Relaxed structures from a DFT study of the Si vacancy at the C core of the basal 90° Shockley partial in SiC (P63mc)

They can include metastable forms and reference structures, such as a clean host or a free molecule. Learned potentials proposed many of the starting structures, and made any amorphous part.

The defect in the dipole's cell (C448Si447, charge -1, net moment 1 μB), relaxed in r2SCAN:
895
Lattice="19.5304 -20.1947 -1.4829 17.7455 20.1947 1.5496 0 0 12.3107" pbc="T T T"
C 19.11 -17.97 -0.011
Si 20.905 -17.349 -0.01
C 20.988 -15.455 0.006
C 15.692 -15.422 0.003
Si 17.464 -14.802 0.008
Si 22.78 -14.835 0.009
C 17.5 -12.906 0.022
C 22.817 -12.929 0.026
Si 15.735 -12.273 0.022
Si 21.044 -12.29 0.026
Si 26.391 -12.33 0.04
C 10.426 -10.406 0.031
C 15.733 -10.392 0.034
C 21.053 -10.394 0.039
C 26.399 -10.408 0.047
Si 13.959 -9.771 0.034
Si 19.272 -9.76 0.039
Si 24.62 -9.754 0.046
C 8.644 -7.935 0.028
C 13.935 -7.89 0.046
Si 10.408 -7.323 0.047
C 31.814 -5.317 0.038
Si 28.179 -4.566 0.04
C 33.742 -2.811 0.016
C 28.171 -2.594 0.016
Si 5.362 -2.216 -0.022
Si 31.971 -2.145 0.002
C 9.785 -0.495 -0.013
C 19.248 -7.863 0.051
C 24.615 -7.836 0.056
C 29.972 -7.828 0.05
Si 15.691 -7.253 0.05
Si 21.021 -7.231 0.055
Si 26.399 -7.177 0.059
C 10.391 -5.459 0.065
C 15.635 -5.369 0.064
C 20.964 -5.34 0.069
C 26.383 -5.257 0.07
Si 6.928 -4.84 0.052
Si 12.124 -4.796 0.064
Si 17.384 -4.724 0.067
Si 22.735 -4.691 0.076
C 6.994 -2.982 0.095
C 12.058 -2.911 0.081
C 17.261 -2.832 0.08
C 22.613 -2.799 0.097
Si 10.299 -2.351 0.077
Si 15.462 -2.215 0.081
Si 20.786 -2.185 0.089
Si 26.215 -2.063 0.107
C 15.216 -0.331 0.094
C 20.558 -0.302 0.102
Si 13.374 0.276 0.103
Si 18.758 0.324 0.09
Si 24.033 0.366 0.147
C 25.81 -0.22 0.229
C 2.931 -0.319 1.44
C 29.645 -0.188 1.381
Si 4.745 0.304 1.43
Si 18.25 -17.335 1.532
C 23.656 -15.478 1.548
C 18.333 -15.442 1.545
Si 14.832 -14.775 1.544
Si 20.114 -14.816 1.549
C 4.426 -2.869 1.502
Si 2.706 -2.213 1.492
Si 29.211 -2.036 1.525
C 34.893 -0.29 1.52
Si 36.693 0.333 1.529
Si 31.42 0.385 1.473
C 4.913 2.18 1.474
C 31.592 2.278 1.523
Si 6.749 2.708 1.473
Si 33.362 2.882 1.536
Si 28.165 3.016 1.538
C 6.82 4.632 1.494
Si 8.62 5.255 1.539
C 8.636 7.197 1.54
C 12.204 9.772 1.544
Si 10.427 10.435 1.538
C 15.801 12.311 1.538
Si 17.585 12.934 1.541
Si 12.241 12.976 1.532
C 17.647 14.826 1.527
Si 14.1 15.488 1.519
Si 19.437 15.456 1.53
C 19.562 17.352 1.505
Si 17.817 17.997 1.499
C 25.491 -12.963 1.573
C 14.856 -12.889 1.558
C 20.154 -12.916 1.563
Si 13.089 -12.267 1.559
Si 18.384 -12.283 1.563
Si 23.715 -12.304 1.57
C 13.084 -10.397 1.57
C 18.388 -10.393 1.575
C 23.726 -10.397 1.581
Si 11.308 -9.794 1.57
Si 16.611 -9.762 1.575
Si 21.943 -9.758 1.581
Si 27.29 -9.753 1.589
C 11.294 -7.927 1.578
C 16.584 -7.872 1.587
C 21.927 -7.854 1.592
C 27.295 -7.823 1.595
Si 7.769 -7.341 1.568
Si 13.046 -7.285 1.585
Si 18.349 -7.241 1.591
Si 23.706 -7.21 1.597
Si 29.078 -7.168 1.588
C 7.777 -5.486 1.577
C 13.006 -5.409 1.6
C 18.288 -5.353 1.604
C 23.663 -5.313 1.611
C 29.093 -5.234 1.58
Si 9.513 -4.842 1.601
Si 14.74 -4.745 1.604
Si 20.049 -4.712 1.61
Si 30.925 -4.655 1.574
Si 25.444 -4.641 1.616
C 9.502 -2.956 1.634
C 14.626 -2.851 1.618
C 19.923 -2.82 1.624
C 31.005 -2.758 1.551
C 25.345 -2.746 1.644
Si 12.833 -2.256 1.626
Si 18.113 -2.199 1.619
Si 23.481 -2.152 1.639
Si 34.674 -2.183 1.551
C 12.447 -0.386 1.641
C 17.896 -0.314 1.625
Si 16.078 0.309 1.624
Si 21.407 0.338 1.643
C 10.479 2.072 1.58
C 15.929 2.202 1.605
C 21.244 2.232 1.617
C 26.428 2.39 1.621
Si 12.283 2.754 1.591
Si 17.695 2.837 1.606
Si 22.987 2.875 1.621
C 12.225 4.658 1.571
C 17.611 4.727 1.589
C 22.92 4.763 1.599
C 28.178 4.871 1.553
Si 14.013 5.326 1.576
Si 19.378 5.366 1.592
Si 24.666 5.43 1.592
Si 29.947 5.452 1.554
C 13.987 7.235 1.564
C 19.338 7.26 1.578
C 24.642 7.305 1.582
C 29.953 7.326 1.568
Si 12.199 7.856 1.555
Si 17.558 7.88 1.571
Si 22.87 7.898 1.581
Si 28.178 7.927 1.571
C 17.55 9.773 1.558
C 22.857 9.773 1.572
Si 15.776 10.409 1.551
Si 21.089 10.4 1.565
Si 26.396 10.392 1.578
C 21.1 12.287 1.554
Si 22.871 12.893 1.562
C 22.908 14.767 1.555
Si 7.778 -2.257 1.652
C 23.197 -0.278 1.675
Si 10.502 0.179 1.668
Si 26.631 0.531 1.805
Si 7.322 -0.024 2.776
Si 28.819 0.543 2.889
C 5.487 -0.394 2.977
C 32.255 -0.261 3.023
Si 2.073 0.318 3
C 7.662 1.994 2.952
C 2.237 2.208 3.014
Si 4.043 2.822 3.015
Si 5.932 5.31 3.035
C 16.901 17.364 3.043
C 19.11 -17.971 3.073
Si 20.905 -17.351 3.077
C 20.989 -15.455 3.087
C 15.692 -15.422 3.08
Si 17.464 -14.802 3.085
Si 22.781 -14.834 3.092
C 17.5 -12.907 3.099
C 22.818 -12.928 3.107
Si 15.735 -12.274 3.099
Si 21.044 -12.29 3.105
Si 26.391 -12.327 3.119
C 10.428 -10.408 3.107
C 15.734 -10.392 3.111
C 21.052 -10.394 3.117
C 26.399 -10.407 3.125
Si 13.959 -9.773 3.111
Si 19.272 -9.76 3.116
Si 24.62 -9.752 3.123
C 8.646 -7.946 3.107
C 13.935 -7.893 3.122
C 19.248 -7.863 3.128
C 24.615 -7.835 3.134
C 29.972 -7.827 3.127
Si 10.41 -7.334 3.114
Si 15.691 -7.254 3.127
Si 21.021 -7.231 3.133
Si 26.399 -7.176 3.136
C 10.395 -5.474 3.125
C 15.636 -5.37 3.139
C 20.964 -5.34 3.146
C 26.383 -5.256 3.147
C 31.815 -5.317 3.115
Si 6.917 -4.87 3.106
Si 12.127 -4.804 3.144
Si 17.385 -4.724 3.144
Si 28.18 -4.566 3.117
C 6.956 -3.027 3.124
C 33.744 -2.811 3.095
C 28.171 -2.594 3.093
Si 5.279 -2.284 3.06
Si 31.972 -2.145 3.08
Si 34.046 0.349 3.058
C 13.226 2.165 3.135
C 18.6 2.217 3.146
C 34.213 2.241 3.074
C 29.01 2.4 3.061
Si 9.516 2.647 3.093
Si 15.007 2.813 3.136
Si 30.766 2.941 3.067
C 9.516 4.595 3.09
C 14.928 4.706 3.119
C 20.273 4.74 3.134
C 25.545 4.833 3.132
C 30.814 4.82 3.089
Si 11.31 5.281 3.104
Si 16.706 5.352 3.123
Si 22.031 5.382 3.135
Si 27.301 5.466 3.1
C 11.306 7.208 3.094
C 16.669 7.251 3.111
C 21.995 7.271 3.121
C 27.294 7.331 3.108
Si 9.528 7.854 3.08
Si 14.883 7.872 3.102
Si 20.22 7.884 3.116
Si 25.52 7.916 3.118
C 9.535 9.78 3.076
C 14.881 9.771 3.09
C 20.206 9.769 3.104
C 25.511 9.78 3.117
Si 13.103 10.415 3.082
Si 18.438 10.405 3.096
Si 23.738 10.39 3.111
C 13.126 12.327 3.072
C 18.456 12.301 3.083
C 23.74 12.266 3.103
Si 14.919 12.946 3.073
Si 20.232 12.92 3.088
C 14.977 14.841 3.061
C 20.286 14.809 3.076
Si 22.065 15.423 3.079
Si 16.779 15.467 3.062
Si 22.735 -4.691 3.153
C 12.061 -2.92 3.168
C 17.262 -2.832 3.155
C 22.612 -2.799 3.174
Si 10.296 -2.376 3.207
Si 15.463 -2.216 3.155
Si 20.786 -2.185 3.165
Si 26.215 -2.063 3.185
C 15.204 -0.333 3.158
C 20.558 -0.302 3.176
Si 13.351 0.272 3.174
Si 18.757 0.323 3.161
Si 24.034 0.366 3.224
C 23.861 2.261 3.165
Si 20.354 2.852 3.151
Si 25.57 2.964 3.158
C 25.811 -0.22 3.307
C 9.802 -0.555 3.433
C 8.264 -0.589 4.21
C 2.904 -0.322 4.549
C 29.644 -0.188 4.459
Si 4.71 0.286 4.522
C 4.928 2.172 4.543
Si 6.775 2.723 4.515
Si 18.248 -17.334 4.612
C 23.665 -15.483 4.629
C 18.332 -15.441 4.623
Si 14.832 -14.775 4.621
Si 20.113 -14.814 4.627
C 14.856 -12.889 4.636
C 20.153 -12.915 4.641
Si 13.089 -12.268 4.637
Si 18.383 -12.283 4.64
Si 23.718 -12.305 4.649
C 13.085 -10.398 4.648
Si 11.309 -9.797 4.647
Si 7.765 -7.352 4.645
C 7.777 -5.501 4.646
C 4.407 -2.891 4.601
C 31.005 -2.758 4.629
Si 7.874 -2.417 4.596
Si 2.695 -2.217 4.583
Si 34.675 -2.183 4.632
Si 29.211 -2.036 4.603
C 34.895 -0.291 4.603
Si 36.696 0.332 4.617
Si 31.42 0.385 4.551
C 31.592 2.278 4.601
Si 33.362 2.882 4.614
Si 28.165 3.016 4.616
C 6.825 4.645 4.564
C 12.235 4.67 4.648
C 28.178 4.871 4.631
Si 8.626 5.271 4.615
Si 29.947 5.451 4.631
C 8.637 7.206 4.618
C 13.991 7.239 4.642
C 29.954 7.325 4.645
Si 12.203 7.862 4.631
Si 17.559 7.88 4.648
Si 28.179 7.925 4.648
C 12.205 9.776 4.621
C 17.55 9.772 4.636
C 22.855 9.769 4.65
Si 10.428 10.437 4.614
Si 15.776 10.409 4.627
Si 21.087 10.396 4.643
C 15.799 12.31 4.615
C 21.094 12.281 4.631
Si 17.582 12.932 4.619
Si 22.864 12.883 4.638
Si 12.241 12.976 4.609
C 17.643 14.825 4.607
C 22.892 14.756 4.629
Si 14.101 15.488 4.597
Si 19.432 15.452 4.61
C 19.552 17.349 4.589
Si 17.81 17.995 4.581
C 18.013 19.89 4.553
C 25.495 -12.967 4.654
C 18.387 -10.393 4.652
C 23.728 -10.397 4.659
Si 16.611 -9.762 4.653
Si 21.944 -9.758 4.658
Si 27.29 -9.751 4.667
C 11.294 -7.93 4.653
C 16.583 -7.872 4.664
C 21.927 -7.854 4.67
C 27.295 -7.822 4.673
Si 13.048 -7.291 4.662
Si 18.348 -7.241 4.668
Si 23.706 -7.21 4.675
Si 29.078 -7.168 4.666
C 13.011 -5.418 4.676
C 18.289 -5.354 4.68
C 23.663 -5.312 4.688
C 29.093 -5.234 4.658
Si 9.538 -4.913 4.681
Si 14.746 -4.749 4.681
Si 20.049 -4.713 4.687
Si 30.926 -4.655 4.652
Si 25.444 -4.641 4.693
C 9.556 -3.086 4.723
C 14.643 -2.856 4.696
C 19.924 -2.82 4.701
C 25.345 -2.746 4.721
Si 12.86 -2.258 4.709
Si 18.116 -2.2 4.694
Si 23.481 -2.152 4.716
C 17.901 -0.315 4.695
Si 16.087 0.309 4.69
Si 21.407 0.338 4.718
C 10.505 2.084 4.665
C 15.932 2.203 4.676
C 21.243 2.231 4.694
C 26.428 2.39 4.699
Si 12.298 2.768 4.668
Si 17.697 2.837 4.68
Si 22.986 2.875 4.699
C 17.612 4.727 4.665
C 22.919 4.763 4.677
Si 14.019 5.332 4.653
Si 19.379 5.366 4.669
Si 24.666 5.43 4.67
C 19.338 7.259 4.656
C 24.643 7.304 4.66
Si 22.87 7.895 4.659
Si 26.397 10.385 4.656
C 12.55 -0.377 4.756
C 23.196 -0.278 4.752
Si 10.679 0.188 4.858
Si 26.631 0.531 4.884
Si 7.49 0.206 5.808
C 5.631 -0.366 6
Si 28.818 0.543 5.966
C 7.698 2.094 6.044
C 7.003 -2.986 6.147
Si 5.331 -2.256 6.108
C 32.254 -0.261 6.101
Si 2.087 0.318 6.1
Si 34.045 0.349 6.137
C 2.252 2.209 6.099
C 29.009 2.4 6.139
Si 4.07 2.815 6.094
Si 30.765 2.942 6.145
Si 5.942 5.303 6.118
C 14.978 14.842 6.14
Si 16.78 15.467 6.143
C 16.902 17.364 6.128
C 19.111 -17.968 6.15
Si 20.908 -17.347 6.152
C 20.99 -15.453 6.164
C 15.691 -15.421 6.158
Si 17.463 -14.8 6.163
Si 22.783 -14.833 6.167
C 17.5 -12.906 6.177
C 22.819 -12.928 6.184
Si 15.735 -12.273 6.177
Si 21.044 -12.289 6.182
Si 26.393 -12.327 6.198
C 10.428 -10.406 6.186
C 15.733 -10.392 6.189
C 21.053 -10.394 6.194
C 26.399 -10.406 6.204
Si 13.959 -9.773 6.19
Si 19.272 -9.76 6.194
Si 24.62 -9.752 6.201
C 8.644 -7.943 6.19
C 13.934 -7.893 6.202
C 19.247 -7.863 6.206
C 24.615 -7.835 6.212
C 29.972 -7.826 6.206
Si 10.416 -7.35 6.2
Si 15.691 -7.256 6.205
Si 21.021 -7.231 6.21
Si 26.399 -7.176 6.214
C 10.41 -5.503 6.216
C 15.638 -5.372 6.219
C 20.964 -5.34 6.224
C 26.383 -5.256 6.225
C 31.814 -5.317 6.194
Si 6.931 -4.854 6.171
Si 12.138 -4.816 6.221
Si 17.388 -4.726 6.222
Si 22.735 -4.691 6.231
Si 28.179 -4.566 6.195
C 12.091 -2.937 6.243
C 17.271 -2.834 6.234
C 33.743 -2.81 6.175
C 28.171 -2.594 6.171
Si 15.478 -2.217 6.235
Si 20.787 -2.185 6.242
Si 31.972 -2.145 6.159
C 15.258 -0.332 6.239
Si 18.758 0.323 6.237
C 13.253 2.176 6.21
C 18.599 2.217 6.223
C 34.212 2.241 6.153
C 23.861 2.261 6.242
Si 9.558 2.696 6.169
Si 15.023 2.823 6.212
Si 20.354 2.852 6.228
Si 25.57 2.964 6.236
C 9.534 4.626 6.167
C 14.938 4.714 6.196
C 20.273 4.74 6.212
C 25.545 4.833 6.21
C 30.814 4.82 6.166
Si 11.325 5.3 6.18
Si 16.712 5.356 6.2
Si 22.031 5.382 6.213
Si 27.301 5.466 6.178
C 11.313 7.221 6.172
C 16.672 7.255 6.189
C 21.995 7.271 6.2
C 27.295 7.331 6.186
Si 9.531 7.862 6.157
Si 14.886 7.876 6.179
Si 20.22 7.884 6.194
Si 25.52 7.915 6.197
C 9.536 9.785 6.153
C 14.882 9.774 6.168
C 20.206 9.768 6.183
C 25.511 9.779 6.196
Si 13.104 10.418 6.159
Si 18.437 10.404 6.174
Si 23.737 10.387 6.189
C 13.126 12.329 6.15
C 18.454 12.299 6.161
C 23.736 12.26 6.18
Si 14.919 12.946 6.152
Si 20.229 12.916 6.166
C 20.281 14.804 6.156
Si 22.058 15.412 6.165
C 22.613 -2.799 6.251
Si 10.334 -2.409 6.268
Si 26.215 -2.063 6.263
C 20.559 -0.303 6.252
Si 13.444 0.283 6.253
Si 24.032 0.366 6.302
C 25.81 -0.22 6.385
C 9.931 -0.577 6.488
C 8.398 -0.56 7.157
C 29.642 -0.188 7.536
Si 7.908 -2.362 7.633
C 2.989 -0.319 7.627
Si 4.857 0.281 7.602
Si 31.418 0.386 7.629
C 4.975 2.172 7.624
Si 6.82 2.723 7.618
C 18.02 19.892 7.647
Si 18.247 -17.331 7.687
C 23.667 -15.481 7.701
C 18.331 -15.439 7.7
Si 14.832 -14.775 7.699
Si 20.113 -14.813 7.703
C 25.497 -12.97 7.734
C 14.856 -12.889 7.714
C 20.153 -12.914 7.718
Si 13.089 -12.268 7.715
Si 18.383 -12.282 7.718
Si 23.719 -12.307 7.726
C 13.085 -10.399 7.727
C 18.387 -10.393 7.73
C 23.728 -10.398 7.737
Si 11.31 -9.798 7.729
Si 16.611 -9.762 7.731
Si 21.944 -9.758 7.736
Si 27.291 -9.751 7.745
C 11.296 -7.934 7.741
C 16.584 -7.872 7.743
C 21.927 -7.854 7.748
Si 7.763 -7.331 7.726
Si 13.049 -7.289 7.745
Si 18.349 -7.242 7.747
Si 29.078 -7.167 7.744
C 7.776 -5.468 7.728
C 29.092 -5.234 7.736
Si 30.925 -4.655 7.73
C 4.465 -2.867 7.673
C 31.004 -2.758 7.706
Si 2.737 -2.211 7.66
Si 34.675 -2.183 7.711
Si 29.21 -2.036 7.681
C 34.894 -0.29 7.683
Si 36.695 0.334 7.697
C 10.547 2.106 7.727
C 31.591 2.278 7.679
Si 12.326 2.788 7.739
Si 33.36 2.883 7.692
Si 28.165 3.016 7.694
C 6.843 4.643 7.661
C 12.25 4.685 7.724
C 17.615 4.73 7.744
C 28.178 4.872 7.709
Si 8.639 5.286 7.695
Si 14.029 5.341 7.731
Si 19.381 5.367 7.748
Si 24.665 5.43 7.748
Si 29.947 5.452 7.709
C 8.641 7.215 7.696
C 13.996 7.246 7.72
C 19.34 7.261 7.735
C 24.643 7.305 7.738
C 29.953 7.325 7.723
Si 12.208 7.87 7.709
Si 17.56 7.882 7.727
Si 22.87 7.896 7.738
Si 28.179 7.926 7.726
C 12.207 9.78 7.7
C 17.55 9.773 7.715
C 22.856 9.771 7.73
Si 10.428 10.439 7.693
Si 15.776 10.41 7.706
Si 21.089 10.399 7.721
Si 26.395 10.387 7.737
C 15.8 12.311 7.694
C 21.098 12.285 7.708
Si 17.584 12.933 7.698
Si 22.869 12.888 7.716
Si 12.241 12.977 7.687
C 17.646 14.825 7.687
C 22.906 14.763 7.707
Si 14.101 15.488 7.676
Si 19.436 15.453 7.693
C 19.557 17.349 7.681
Si 17.815 17.997 7.668
C 27.295 -7.822 7.751
Si 23.706 -7.21 7.752
C 13.013 -5.415 7.762
C 18.29 -5.354 7.76
C 23.662 -5.312 7.766
Si 9.542 -4.904 7.754
Si 14.749 -4.749 7.762
Si 20.051 -4.713 7.765
Si 25.444 -4.641 7.771
C 9.562 -3.081 7.777
C 14.652 -2.858 7.777
C 19.928 -2.821 7.78
C 25.344 -2.746 7.799
Si 12.873 -2.257 7.784
Si 18.122 -2.2 7.775
Si 23.481 -2.152 7.794
C 12.636 -0.369 7.809
C 17.914 -0.315 7.779
C 23.195 -0.278 7.83
Si 16.109 0.312 7.777
Si 21.405 0.338 7.797
C 15.937 2.206 7.758
C 21.242 2.231 7.772
C 26.428 2.39 7.777
Si 17.701 2.84 7.76
Si 22.985 2.875 7.777
C 22.919 4.763 7.755
Si 10.816 0.205 7.871
Si 26.63 0.531 7.962
Si 8.007 0.171 8.896
Si 28.817 0.543 9.045
C 5.776 -0.368 9.12
C 19.111 -17.968 9.223
Si 20.908 -17.346 9.221
C 20.989 -15.453 9.238
C 15.691 -15.421 9.236
Si 17.463 -14.8 9.24
Si 22.782 -14.835 9.241
C 28.17 -2.594 9.249
Si 5.378 -2.222 9.202
Si 31.97 -2.145 9.236
C 0.291 -0.302 9.166
C 32.252 -0.26 9.178
Si 2.114 0.32 9.161
Si 34.042 0.35 9.213
C 7.801 2.061 9.154
C 2.258 2.212 9.167
C 34.211 2.242 9.229
C 29.009 2.4 9.216
Si 9.607 2.731 9.244
Si 4.073 2.819 9.157
Si 30.765 2.942 9.222
C 9.552 4.644 9.24
C 30.813 4.821 9.244
Si 5.946 5.298 9.199
C 11.317 7.227 9.248
Si 9.533 7.862 9.238
C 9.537 9.784 9.233
C 14.882 9.775 9.247
Si 13.104 10.418 9.24
C 13.127 12.329 9.229
C 18.46 12.303 9.24
Si 14.92 12.947 9.23
Si 20.238 12.924 9.245
C 14.978 14.842 9.218
C 20.299 14.813 9.234
Si 22.082 15.433 9.242
Si 16.781 15.468 9.222
C 16.902 17.364 9.207
C 17.5 -12.905 9.255
C 22.818 -12.929 9.26
Si 15.735 -12.273 9.255
Si 21.044 -12.289 9.259
Si 26.393 -12.328 9.275
C 10.426 -10.404 9.266
C 15.734 -10.392 9.267
C 21.053 -10.394 9.272
C 26.4 -10.407 9.281
Si 13.959 -9.773 9.269
Si 19.272 -9.76 9.272
Si 24.621 -9.753 9.279
C 8.643 -7.934 9.266
C 13.936 -7.892 9.282
C 19.248 -7.863 9.284
C 24.615 -7.835 9.289
C 29.972 -7.826 9.284
Si 10.414 -7.338 9.28
Si 15.692 -7.255 9.284
Si 21.021 -7.231 9.289
Si 26.399 -7.176 9.292
C 10.401 -5.487 9.298
C 15.639 -5.372 9.298
C 20.964 -5.34 9.302
C 26.383 -5.256 9.303
C 31.814 -5.317 9.271
Si 6.966 -4.787 9.271
Si 12.123 -4.795 9.296
Si 17.388 -4.726 9.301
Si 22.735 -4.691 9.309
Si 28.179 -4.565 9.273
C 7.088 -2.861 9.283
C 12.05 -2.905 9.312
C 17.273 -2.834 9.314
C 22.613 -2.799 9.33
C 33.741 -2.811 9.251
Si 10.275 -2.337 9.314
Si 15.481 -2.216 9.315
Si 20.787 -2.185 9.322
Si 26.214 -2.063 9.34
C 15.268 -0.33 9.323
C 20.559 -0.303 9.334
Si 13.459 0.286 9.334
Si 18.759 0.323 9.322
C 13.253 2.179 9.294
C 18.599 2.217 9.304
C 23.86 2.261 9.32
Si 15.024 2.825 9.294
Si 20.354 2.852 9.308
Si 25.57 2.964 9.314
C 14.939 4.717 9.276
C 20.274 4.74 9.291
C 25.545 4.833 9.288
Si 11.336 5.311 9.257
Si 16.713 5.357 9.28
Si 22.031 5.383 9.291
Si 27.301 5.467 9.256
C 16.673 7.256 9.267
C 21.996 7.271 9.278
C 27.294 7.333 9.264
Si 14.887 7.877 9.259
Si 20.221 7.887 9.273
Si 25.519 7.916 9.275
C 20.209 9.773 9.263
C 25.51 9.781 9.275
Si 18.439 10.407 9.253
Si 23.738 10.394 9.268
C 23.739 12.271 9.26
C 9.906 -0.463 9.363
Si 24.032 0.366 9.38
C 25.809 -0.22 9.462
C 29.642 -0.188 10.614
Si 4.856 0.303 10.641
C 4.471 -2.849 10.75
Si 2.739 -2.207 10.73
C 2.994 -0.316 10.694
Si 31.418 0.386 10.706
C 4.959 2.181 10.681
Si 6.805 2.678 10.691
C 6.845 4.614 10.737
C 19.573 17.353 10.749
Si 17.825 17.998 10.739
Si 18.248 -17.333 10.763
C 23.663 -15.483 10.776
C 18.332 -15.44 10.777
Si 14.832 -14.775 10.777
Si 20.113 -14.814 10.78
C 25.494 -12.97 10.806
C 14.856 -12.889 10.791
C 20.153 -12.915 10.795
Si 13.088 -12.267 10.793
Si 18.383 -12.283 10.796
Si 23.717 -12.306 10.802
C 13.083 -10.396 10.805
C 18.388 -10.393 10.808
C 23.728 -10.399 10.814
Si 11.308 -9.792 10.807
Si 16.611 -9.762 10.809
Si 21.944 -9.759 10.814
Si 27.291 -9.752 10.822
C 11.293 -7.924 10.82
C 16.585 -7.872 10.821
C 21.927 -7.854 10.825
C 27.295 -7.823 10.828
Si 7.764 -7.324 10.801
Si 13.046 -7.283 10.82
Si 18.349 -7.241 10.825
Si 23.707 -7.21 10.83
Si 29.078 -7.168 10.822
C 7.776 -5.459 10.814
C 13.006 -5.406 10.834
C 18.29 -5.354 10.838
C 23.663 -5.313 10.844
C 29.092 -5.234 10.814
Si 9.532 -4.867 10.83
Si 14.744 -4.746 10.837
Si 20.05 -4.713 10.844
Si 30.924 -4.655 10.807
Si 25.444 -4.641 10.849
C 14.638 -2.854 10.848
C 31.003 -2.758 10.784
Si 12.853 -2.252 10.849
Si 34.675 -2.183 10.784
Si 29.21 -2.036 10.758
C 34.894 -0.289 10.754
Si 10.738 0.216 10.849
Si 36.696 0.334 10.763
C 10.528 2.109 10.807
C 15.933 2.205 10.841
C 31.591 2.278 10.757
Si 12.314 2.784 10.826
Si 17.698 2.839 10.84
Si 33.36 2.883 10.769
Si 28.165 3.016 10.771
C 12.243 4.68 10.804
C 17.613 4.729 10.824
C 22.919 4.763 10.833
C 28.178 4.872 10.787
Si 8.634 5.268 10.772
Si 14.025 5.337 10.812
Si 19.38 5.367 10.826
Si 24.665 5.43 10.826
Si 29.947 5.452 10.787
C 8.639 7.204 10.774
C 13.993 7.243 10.799
C 19.339 7.261 10.813
C 24.642 7.305 10.816
C 29.953 7.326 10.801
Si 12.204 7.863 10.791
Si 17.559 7.882 10.806
Si 22.87 7.898 10.815
Si 28.178 7.927 10.805
C 12.206 9.777 10.78
C 17.551 9.774 10.793
C 22.858 9.773 10.807
Si 10.428 10.437 10.773
Si 15.777 10.41 10.785
Si 21.093 10.406 10.799
Si 26.395 10.392 10.814
C 15.802 12.312 10.772
C 21.109 12.298 10.787
Si 17.587 12.935 10.775
Si 22.882 12.911 10.796
Si 12.241 12.977 10.766
C 17.651 14.828 10.763
C 22.933 14.802 10.789
Si 14.1 15.488 10.753
Si 19.444 15.457 10.767
C 9.545 -3.027 10.857
C 19.925 -2.82 10.859
C 25.345 -2.746 10.877
Si 18.118 -2.199 10.855
Si 23.481 -2.152 10.873
C 12.579 -0.37 10.858
C 17.906 -0.314 10.864
C 23.195 -0.278 10.909
Si 16.095 0.311 10.865
Si 21.406 0.338 10.877
C 21.243 2.231 10.851
C 26.428 2.39 10.854
Si 22.986 2.875 10.855
Si 7.89 -2.29 10.961
Si 26.63 0.531 11.039
C 8.297 -0.554 11.788
C 7.284 0.34 12.1
Si 28.818 0.543 12.123
C 5.764 -0.253 12.192
Si 2.089 0.322 12.22
C 2.249 2.212 12.238
Si 4.062 2.818 12.232
C 32.253 -0.261 12.255
Si 34.044 0.35 12.288
C 7.604 1.898 12.269
C 34.212 2.242 12.306
C 29.009 2.4 12.294
Si 9.523 2.62 12.325
Si 30.765 2.942 12.3
C 9.506 4.578 12.319
C 30.814 4.821 12.322
Si 5.94 5.299 12.269
Si 11.309 5.275 12.336
Si 27.301 5.467 12.333
C 11.304 7.205 12.326
C 16.67 7.253 12.345
C 27.294 7.332 12.342
Si 9.528 7.855 12.315
Si 14.884 7.874 12.338
Si 20.221 7.887 12.349
C 9.535 9.78 12.31
C 14.882 9.773 12.325
C 20.209 9.773 12.337
Si 13.104 10.417 12.317
Si 18.44 10.408 12.33
Si 23.739 10.396 12.344
C 13.127 12.328 12.306
C 18.462 12.304 12.316
C 23.741 12.273 12.337
Si 14.92 12.947 12.307
Si 20.24 12.927 12.322
C 14.978 14.842 12.295
C 20.301 14.818 12.31
Si 22.085 15.443 12.322
Si 16.781 15.468 12.296
C 16.903 17.365 12.277
C 13.234 2.17 12.376
C 18.599 2.217 12.382
C 23.861 2.261 12.398
Si 15.012 2.816 12.374
Si 20.354 2.852 12.386
Si 25.57 2.964 12.391
C 14.932 4.709 12.355
C 20.274 4.74 12.368
C 25.545 4.833 12.366
Si 16.708 5.353 12.358
Si 22.031 5.383 12.368
C 21.995 7.272 12.355
Si 25.52 7.917 12.352
C 25.51 9.782 12.351
C 18.022 19.893 13.781
